Relaxed structures from a DFT study of CH3NC(CH3)NCH2 adsorbed on Ru(10-15)

They can include metastable forms and reference structures, such as a clean host or a free molecule. Learned potentials proposed many of the starting structures, and made any amorphous part.

A slab (C4H8N2Ru80), relaxed in rev-vdW-DF2 with the first 40 atoms held:
94
Lattice="12.5651 0 0 -1.1695 10.7792 0 0 0 25" pbc="T T F"
Ru 6.883 0.747 6
Ru 6.591 3.442 6
Ru 6.299 6.136 6
Ru 6.006 8.831 6
Ru 0.308 0.034 6.134
Ru 0.016 2.728 6.134
Ru -0.276 5.423 6.134
Ru -0.569 8.118 6.134
Ru 4.544 1.856 6.803
Ru 4.252 4.551 6.803
Ru 3.96 7.246 6.803
Ru 3.667 9.941 6.803
Ru 10.535 1.143 6.937
Ru 10.242 3.838 6.937
Ru 9.95 6.533 6.937
Ru 9.657 9.227 6.937
Ru 2.498 0.271 7.607
Ru 2.205 2.966 7.607
Ru 1.913 5.661 7.607
Ru 1.621 8.355 7.607
Ru 8.196 2.252 7.741
Ru 7.903 4.947 7.741
Ru 7.611 7.642 7.741
Ru 7.318 10.337 7.741
Ru 0.159 1.381 8.411
Ru -0.134 4.075 8.411
Ru -0.426 6.77 8.411
Ru -0.718 9.465 8.411
Ru 6.149 0.667 8.544
Ru 5.857 3.362 8.544
Ru 5.564 6.057 8.544
Ru 5.272 8.752 8.544
Ru 10.385 2.49 9.214
Ru 10.092 5.185 9.214
Ru 9.8 7.88 9.214
Ru 9.508 10.574 9.214
Ru 3.81 1.777 9.348
Ru 3.518 4.471 9.348
Ru 3.225 7.166 9.348
Ru 2.933 9.861 9.348
Ru 8.347 0.906 10.007
Ru 8.055 3.602 10.006
Ru 7.763 6.299 10.008
Ru 7.471 8.987 10.009
Ru 1.772 0.186 10.115
Ru 1.475 2.884 10.113
Ru 1.188 5.586 10.11
Ru 0.883 8.274 10.128
Ru 6.003 2.015 10.795
Ru 5.711 4.707 10.792
Ru 5.42 7.406 10.795
Ru 5.124 10.098 10.795
Ru 11.98 1.284 10.937
Ru 11.687 4.019 10.926
Ru 11.377 6.682 10.946
Ru 11.096 9.395 10.959
Ru 3.936 0.42 11.646
Ru 3.638 3.122 11.643
Ru 3.35 5.821 11.644
Ru 3.048 8.511 11.645
Ru 9.641 2.404 11.7
Ru 9.341 5.097 11.729
Ru 9.055 7.795 11.736
Ru 8.756 10.499 11.72
Ru 1.597 1.508 12.328
Ru 1.319 4.261 12.317
Ru 0.986 6.909 12.342
Ru 0.695 9.618 12.342
Ru 7.55 0.82 12.469
Ru 7.258 3.514 12.47
Ru 6.968 6.208 12.47
Ru 6.675 8.905 12.472
Ru 12.013 2.665 13.048
Ru 11.322 8.017 13.098
Ru 12.142 0.013 13.164
Ru 5.328 1.943 13.229
Ru 5.036 4.637 13.23
Ru 11.592 5.282 13.175
Ru 4.741 7.332 13.231
Ru 4.454 10.025 13.233
N 11.232 2.639 14.807
C 10.944 4.039 14.931
N 11.164 0.346 14.961
H 9.869 4.264 15.019
H 9.94 9.043 15.208
C 10.778 1.543 15.429
H 8.382 9.836 15.501
C 9.473 9.939 15.644
H 11.554 4.522 15.715
H 8.876 1.223 16.362
C 9.85 1.682 16.599
H 9.703 9.955 16.722
H 9.688 2.738 16.837
H 10.246 1.174 17.49

A slab (C4H8N2Ru80), relaxed in rev-vdW-DF2 with the first 40 atoms held:
94
Lattice="12.5651 0 0 -1.1695 10.7792 0 0 0 25" pbc="T T F"
Ru 6.883 0.747 6
Ru 6.591 3.442 6
Ru 6.299 6.136 6
Ru 6.006 8.831 6
Ru 0.308 0.034 6.134
Ru 0.016 2.728 6.134
Ru -0.276 5.423 6.134
Ru -0.569 8.118 6.134
Ru 4.544 1.856 6.803
Ru 4.252 4.551 6.803
Ru 3.96 7.246 6.803
Ru 3.667 9.941 6.803
Ru 10.535 1.143 6.937
Ru 10.242 3.838 6.937
Ru 9.95 6.533 6.937
Ru 9.657 9.227 6.937
Ru 2.498 0.271 7.607
Ru 2.205 2.966 7.607
Ru 1.913 5.661 7.607
Ru 1.621 8.355 7.607
Ru 8.196 2.252 7.741
Ru 7.903 4.947 7.741
Ru 7.611 7.642 7.741
Ru 7.318 10.337 7.741
Ru 0.159 1.381 8.411
Ru -0.134 4.075 8.411
Ru -0.426 6.77 8.411
Ru -0.718 9.465 8.411
Ru 6.149 0.667 8.544
Ru 5.857 3.362 8.544
Ru 5.564 6.057 8.544
Ru 5.272 8.752 8.544
Ru 10.385 2.49 9.214
Ru 10.092 5.185 9.214
Ru 9.8 7.88 9.214
Ru 9.508 10.574 9.214
Ru 3.81 1.777 9.348
Ru 3.518 4.471 9.348
Ru 3.225 7.166 9.348
Ru 2.933 9.861 9.348
Ru 8.342 0.903 10.014
Ru 8.047 3.601 10.02
Ru 7.758 6.295 10.015
Ru 7.472 8.991 10.011
Ru 1.762 0.192 10.11
Ru 1.477 2.885 10.113
Ru 1.186 5.583 10.116
Ru 0.891 8.274 10.113
Ru 6.008 2.017 10.764
Ru 5.704 4.71 10.777
Ru 5.418 7.401 10.789
Ru 5.115 10.101 10.79
Ru 11.966 1.298 10.934
Ru 11.669 3.994 10.938
Ru 11.38 6.688 10.936
Ru 11.087 9.381 10.935
Ru 3.925 0.418 11.621
Ru 3.646 3.128 11.64
Ru 9.614 2.405 11.745
Ru 9.328 5.101 11.743
Ru 3.348 5.799 11.657
Ru 9.041 7.796 11.744
Ru 3.043 8.517 11.657
Ru 8.748 10.492 11.745
Ru 1.573 1.537 12.319
Ru 1.279 4.225 12.323
Ru 0.99 6.924 12.327
Ru 0.695 9.616 12.324
Ru 7.556 0.813 12.47
Ru 7.227 3.531 12.474
Ru 6.94 6.194 12.479
Ru 6.661 8.915 12.471
Ru 11.888 2.651 13.081
Ru 11.598 5.348 13.082
Ru 11.3 8.043 13.08
Ru 11.012 10.738 13.08
Ru 4.734 7.36 13.214
Ru 5.303 1.9 13.273
Ru 4.98 4.635 13.318
Ru 4.434 9.993 13.27
C 4.843 0.728 15.143
N 4.861 2.132 15.143
H 3.859 0.246 15.236
N 4.243 4.327 15.219
H 3.815 6.365 15.461
H 5.653 0.257 15.723
C 4.189 3.105 15.764
H 2.443 5.295 15.818
C 3.537 5.403 15.918
H 2.348 3.049 16.86
C 3.41 2.798 17.008
H 3.804 5.443 16.987
H 3.489 1.733 17.255
H 3.772 3.387 17.863

A slab (C4H8N2Ru80), relaxed in rev-vdW-DF2 with the first 40 atoms held:
94
Lattice="12.5651 0 0 -1.1695 10.7792 0 0 0 25" pbc="T T F"
Ru 6.883 0.747 6
Ru 6.591 3.442 6
Ru 6.299 6.136 6
Ru 6.006 8.831 6
Ru 0.308 0.034 6.134
Ru 0.016 2.728 6.134
Ru -0.276 5.423 6.134
Ru -0.569 8.118 6.134
Ru 4.544 1.856 6.803
Ru 4.252 4.551 6.803
Ru 3.96 7.246 6.803
Ru 3.667 9.941 6.803
Ru 10.535 1.143 6.937
Ru 10.242 3.838 6.937
Ru 9.95 6.533 6.937
Ru 9.657 9.227 6.937
Ru 2.498 0.271 7.607
Ru 2.205 2.966 7.607
Ru 1.913 5.661 7.607
Ru 1.621 8.355 7.607
Ru 8.196 2.252 7.741
Ru 7.903 4.947 7.741
Ru 7.611 7.642 7.741
Ru 7.318 10.337 7.741
Ru 0.159 1.381 8.411
Ru -0.134 4.075 8.411
Ru -0.426 6.77 8.411
Ru -0.718 9.465 8.411
Ru 6.149 0.667 8.544
Ru 5.857 3.362 8.544
Ru 5.564 6.057 8.544
Ru 5.272 8.752 8.544
Ru 10.385 2.49 9.214
Ru 10.092 5.185 9.214
Ru 9.8 7.88 9.214
Ru 9.508 10.574 9.214
Ru 3.81 1.777 9.348
Ru 3.518 4.471 9.348
Ru 3.225 7.166 9.348
Ru 2.933 9.861 9.348
Ru 8.348 0.903 10.009
Ru 8.055 3.601 10.007
Ru 7.762 6.296 10.006
Ru 7.471 8.994 10.008
Ru 1.761 0.19 10.128
Ru 1.48 2.881 10.115
Ru 1.182 5.579 10.113
Ru 0.895 8.281 10.11
Ru 6.001 2.013 10.795
Ru 5.71 4.71 10.795
Ru 5.419 7.402 10.792
Ru 5.127 10.101 10.795
Ru 11.688 3.978 10.938
Ru 11.394 6.713 10.926
Ru 11.085 9.377 10.946
Ru 11.973 1.31 10.959
Ru 3.925 0.426 11.645
Ru 3.643 3.115 11.646
Ru 3.345 5.816 11.643
Ru 3.058 8.515 11.644
Ru 9.634 2.415 11.72
Ru 9.348 5.098 11.699
Ru 9.049 7.792 11.729
Ru 8.763 10.49 11.736
Ru 1.573 1.534 12.342
Ru 1.305 4.203 12.328
Ru 1.026 6.956 12.317
Ru 0.694 9.604 12.342
Ru 7.552 0.821 12.472
Ru 7.258 3.515 12.469
Ru 6.965 6.209 12.47
Ru 6.675 8.903 12.47
Ru 11.721 5.36 13.048
Ru 11.029 10.712 13.098
Ru 5.332 1.94 13.233
Ru 11.85 2.707 13.164
Ru 5.036 4.638 13.229
Ru 4.744 7.332 13.23
Ru 11.3 7.976 13.175
Ru 4.449 10.027 13.231
N 10.937 5.334 14.805
C 10.649 6.734 14.931
N 10.867 3.041 14.958
H 9.574 6.959 15.017
H 10.807 0.958 15.201
C 10.48 4.239 15.426
H 9.254 1.757 15.508
C 10.346 1.855 15.642
H 11.257 7.217 15.716
H 8.573 3.925 16.347
C 9.548 4.377 16.592
H 10.585 1.869 16.718
H 9.39 5.434 16.832
H 9.937 3.865 17.484

A slab (C4H8N2Ru80), relaxed in rev-vdW-DF2 with the first 40 atoms held:
94
Lattice="12.5651 0 0 -1.1695 10.7792 0 0 0 25" pbc="T T F"
Ru 6.883 0.747 6
Ru 6.591 3.442 6
Ru 6.299 6.136 6
Ru 6.006 8.831 6
Ru 0.308 0.034 6.134
Ru 0.016 2.728 6.134
Ru -0.276 5.423 6.134
Ru -0.569 8.118 6.134
Ru 4.544 1.856 6.803
Ru 4.252 4.551 6.803
Ru 3.96 7.246 6.803
Ru 3.667 9.941 6.803
Ru 10.535 1.143 6.937
Ru 10.242 3.838 6.937
Ru 9.95 6.533 6.937
Ru 9.657 9.227 6.937
Ru 2.498 0.271 7.607
Ru 2.205 2.966 7.607
Ru 1.913 5.661 7.607
Ru 1.621 8.355 7.607
Ru 8.196 2.252 7.741
Ru 7.903 4.947 7.741
Ru 7.611 7.642 7.741
Ru 7.318 10.337 7.741
Ru 0.159 1.381 8.411
Ru -0.134 4.075 8.411
Ru -0.426 6.77 8.411
Ru -0.718 9.465 8.411
Ru 6.149 0.667 8.544
Ru 5.857 3.362 8.544
Ru 5.564 6.057 8.544
Ru 5.272 8.752 8.544
Ru 10.385 2.49 9.214
Ru 10.092 5.185 9.214
Ru 9.8 7.88 9.214
Ru 9.508 10.574 9.214
Ru 3.81 1.777 9.348
Ru 3.518 4.471 9.348
Ru 3.225 7.166 9.348
Ru 2.933 9.861 9.348
Ru 8.345 0.918 10.016
Ru 8.072 3.591 10.032
Ru 7.756 6.287 10.003
Ru 7.462 8.979 9.997
Ru 1.766 0.188 10.119
Ru 1.472 2.885 10.118
Ru 1.183 5.581 10.109
Ru 0.887 8.279 10.115
Ru 5.992 2.019 10.796
Ru 5.713 4.701 10.797
Ru 5.394 7.379 10.78
Ru 5.122 10.104 10.799
Ru 11.973 1.303 10.93
Ru 11.686 4.008 10.93
Ru 11.383 6.701 10.932
Ru 11.078 9.399 10.956
Ru 3.929 0.425 11.65
Ru 3.342 5.823 11.645
Ru 3.049 8.507 11.631
Ru 3.631 3.111 11.655
Ru 9.336 5.124 11.736
Ru 9.052 7.778 11.719
Ru 8.699 10.465 11.773
Ru 9.616 2.428 11.861
Ru 1.588 1.523 12.336
Ru 1.308 4.253 12.333
Ru 0.993 6.923 12.32
Ru 0.711 9.607 12.335
Ru 7.585 0.794 12.528
Ru 7.234 3.532 12.48
Ru 6.955 6.19 12.469
Ru 6.671 8.878 12.474
Ru 12.098 0.02 13.116
Ru 11.95 2.674 13.055
Ru 11.612 5.389 13.08
Ru 11.323 8.039 13.09
Ru 5.314 1.925 13.231
Ru 5.008 4.627 13.228
Ru 4.707 7.31 13.235
Ru 4.387 10.015 13.241
N 9.193 0.017 13.748
N 10.196 2.146 13.945
C 10.336 0.732 14.27
C 7.594 9.521 14.286
H 9.446 3.987 14.632
H 8.428 8.857 14.569
C 9.569 2.96 15.001
H 6.879 9.646 15.118
H 8.571 2.55 15.243
C 10.703 0.407 15.712
H 9.878 10.145 15.799
H 10.185 2.976 15.915
H 11.514 1.061 16.058
H 9.836 0.525 16.388

A slab (C4H8N2Ru80), relaxed in rev-vdW-DF2 with the first 40 atoms held:
94
Lattice="12.5651 0 0 -1.1695 10.7792 0 0 0 25" pbc="T T F"
Ru 6.883 0.747 6
Ru 6.591 3.442 6
Ru 6.299 6.136 6
Ru 6.006 8.831 6
Ru 0.308 0.034 6.134
Ru 0.016 2.728 6.134
Ru -0.276 5.423 6.134
Ru -0.569 8.118 6.134
Ru 4.544 1.856 6.803
Ru 4.252 4.551 6.803
Ru 3.96 7.246 6.803
Ru 3.667 9.941 6.803
Ru 10.535 1.143 6.937
Ru 10.242 3.838 6.937
Ru 9.95 6.533 6.937
Ru 9.657 9.227 6.937
Ru 2.498 0.271 7.607
Ru 2.205 2.966 7.607
Ru 1.913 5.661 7.607
Ru 1.621 8.355 7.607
Ru 8.196 2.252 7.741
Ru 7.903 4.947 7.741
Ru 7.611 7.642 7.741
Ru 7.318 10.337 7.741
Ru 0.159 1.381 8.411
Ru -0.134 4.075 8.411
Ru -0.426 6.77 8.411
Ru -0.718 9.465 8.411
Ru 6.149 0.667 8.544
Ru 5.857 3.362 8.544
Ru 5.564 6.057 8.544
Ru 5.272 8.752 8.544
Ru 10.385 2.49 9.214
Ru 10.092 5.185 9.214
Ru 9.8 7.88 9.214
Ru 9.508 10.574 9.214
Ru 3.81 1.777 9.348
Ru 3.518 4.471 9.348
Ru 3.225 7.166 9.348
Ru 2.933 9.861 9.348
Ru 8.348 0.905 10.015
Ru 8.054 3.603 10.006
Ru 7.762 6.292 9.996
Ru 7.475 8.995 10.014
Ru 1.768 0.194 10.112
Ru 1.476 2.888 10.114
Ru 1.18 5.581 10.113
Ru 0.893 8.277 10.117
Ru 6.005 2.011 10.793
Ru 5.705 4.71 10.79
Ru 5.417 7.399 10.774
Ru 5.125 10.11 10.782
Ru 11.966 1.297 10.934
Ru 11.677 3.994 10.931
Ru 11.382 6.691 10.934
Ru 11.09 9.385 10.935
Ru 3.918 0.429 11.647
Ru 3.323 5.804 11.642
Ru 3.043 8.513 11.636
Ru 3.632 3.121 11.665
Ru 9.336 5.103 11.744
Ru 9.06 7.797 11.72
Ru 8.75 10.493 11.745
Ru 9.621 2.409 11.75
Ru 1.576 1.538 12.324
Ru 1.283 4.228 12.327
Ru 0.987 6.921 12.324
Ru 0.704 9.618 12.322
Ru 7.56 0.844 12.468
Ru 7.258 3.516 12.467
Ru 7.001 6.21 12.502
Ru 6.661 8.903 12.493
Ru 11.876 2.653 13.08
Ru 11.586 5.348 13.079
Ru 11.309 8.046 13.083
Ru 11.01 10.737 13.082
Ru 5.316 1.965 13.218
Ru 5.007 4.607 13.23
Ru 4.71 7.349 13.2
Ru 4.399 10.053 13.27
C 7.172 6.896 14.544
N 6.29 8.054 14.457
H 8.226 7.161 14.732
N 5.103 9.86 15.229
H 6.813 6.15 15.274
C 6.018 8.944 15.471
H 4.993 0.545 15.99
C 5.955 0.08 16.242
H 6.724 0.873 16.267
H 7.61 8.166 16.678
C 6.772 8.865 16.763
H 7.157 9.855 17.046
H 4.698 10.413 17.246
H 6.114 8.52 17.577
